Relaxed structures: Pca21 CoAsS(100) on Fd-3m Si(100)

1 cell of CoAsS(100) on 2 of Si(100), with [010] along [001]; the film is strained by −1.9% and −2.1% in the plane and +0.8% along its normal. The learned potential PET-MAD placed the film on the substrate, for up to three pairs of terminations. DFT then relaxed up to 6 Å on each side of the interface, with the rest of the substrate held and the rest of the film rigid, and the same atoms of each slab alone.

The interface (16 As, 16 Co, 4 H, 16 S and 34 Si atoms), relaxed in r2SCAN+rVV10:
86
Lattice="3.8403 3.8403 0 -3.8403 3.8403 0 0 0 60.48" pbc="T T F"
H -1.918 5.5 7.58
H 1.923 5.5 7.58
H -1.926 3.691 8.73
H 1.915 3.691 8.73
Si -1.921 2.223 8.954
Si 1.92 2.223 8.954
Si -0.001 1.895 10.245
Si -0.001 5.736 10.245
Si 0 3.818 11.601
Si 0 7.658 11.601
Si -1.921 3.842 12.958
Si 1.92 3.842 12.958
Si -1.92 1.92 14.312
Si 1.92 1.92 14.312
Si 0 1.92 15.67
Si 0 5.76 15.67
Si 0 0 17.028
Si 0 3.84 17.028
Si -1.92 3.84 18.385
Si 1.92 3.84 18.385
Si -1.92 1.92 19.743
Si 1.92 1.92 19.743
Si 0 1.92 21.101
Si 0 5.76 21.101
Si 0 0 22.459
Si 0 3.84 22.459
Si -1.92 3.84 23.816
Si 1.92 3.84 23.816
Si -1.92 1.92 25.174
Si 1.92 1.92 25.174
Si -0.003 1.959 26.485
Si 0.006 5.792 26.578
Si 0.025 0.117 27.89
Si -0.012 3.82 27.903
Si 1.936 3.859 29.204
Si -1.928 3.821 29.31
Si -1.099 5.813 30.445
Si 1.298 5.737 30.531
S 0.018 2.708 32.019
As 2.816 3.633 32.246
Co 1.987 5.634 32.722
Co -1.978 5.553 32.77
S -2.852 3.651 33.285
As 0.015 4.564 33.337
S -0.944 1.77 34.844
As 1.991 2.695 34.858
Co 0.016 3.649 35.532
Co 0.108 7.571 35.477
S -1.856 4.682 36.167
As 1.069 5.597 36.175
S 0.067 2.773 37.62
As 2.998 3.683 37.608
Co -1.812 1.815 38.32
Co -1.893 5.573 38.258
S -2.856 3.694 38.958
As 0.075 4.603 38.97
S -0.935 1.775 40.415
As 1.995 2.685 40.403
Co -3.734 3.735 41.054
Co 0.027 3.654 41.115
S -1.854 4.694 41.752
As 1.077 5.603 41.766
S 0.067 2.773 43.21
As 2.998 3.683 43.198
Co -1.893 5.573 43.849
Co -1.812 1.815 43.91
S -2.856 3.694 44.549
As 0.075 4.603 44.56
S -0.935 1.775 46.006
As 1.995 2.685 45.994
Co -3.734 3.735 46.645
Co 0.027 3.654 46.705
S -1.854 4.694 47.343
As 1.077 5.603 47.356
S 0.07 2.769 48.8
As 2.985 3.687 48.786
Co -1.9 5.571 49.415
Co -1.808 1.827 49.482
S -2.851 3.701 50.106
As 0.083 4.634 50.13
As 2.001 2.695 51.633
S -0.938 1.78 51.676
Co -3.681 3.74 52.087
Co -0.004 3.699 52.162
S -1.869 4.657 52.921
As 0.954 5.596 52.871

The strained slab of Pca21 CoAsS(100) alone (16 As, 16 Co and 16 S atoms), relaxed in r2SCAN+rVV10:
48
Lattice="3.8403 3.8403 0 -3.8403 3.8403 0 0 0 34.56" pbc="T T F"
As 2.866 3.901 6.834
S 0.023 2.964 6.851
Co 1.904 2.02 7.605
Co -1.783 2.063 7.665
S -2.887 3.953 8.102
As 0.059 4.847 8.143
S -0.948 2.042 9.64
As 1.999 2.968 9.626
Co 0.101 0.156 10.265
Co 0.014 3.914 10.32
S -1.857 4.955 10.962
As 1.059 5.865 10.984
S 0.063 3.031 12.418
As 2.994 3.941 12.406
Co 1.944 1.991 13.056
Co -1.816 2.073 13.118
S -2.86 3.952 13.757
As 0.071 4.861 13.768
S -0.939 2.033 15.214
As 1.991 2.943 15.202
Co 0.102 0.152 15.852
Co 0.023 3.911 15.913
S -1.858 4.952 16.55
As 1.073 5.861 16.564
S 0.063 3.031 18.009
As 2.994 3.941 17.997
Co 1.944 1.991 18.647
Co -1.816 2.073 18.709
S -2.86 3.952 19.347
As 0.071 4.861 19.359
S -0.939 2.033 20.804
As 1.991 2.943 20.792
Co 0.102 0.152 21.443
Co 0.023 3.911 21.504
S -1.858 4.952 22.141
As 1.073 5.861 22.154
S 0.066 3.027 23.599
As 2.981 3.945 23.584
Co 1.936 1.989 24.214
Co -1.812 2.085 24.28
S -2.855 3.959 24.904
As 0.079 4.892 24.928
As 1.997 2.953 26.431
S -0.942 2.038 26.474
Co 0.156 0.158 26.885
Co -0.008 3.957 26.96
S -1.873 4.914 27.72
As 0.95 5.853 27.669
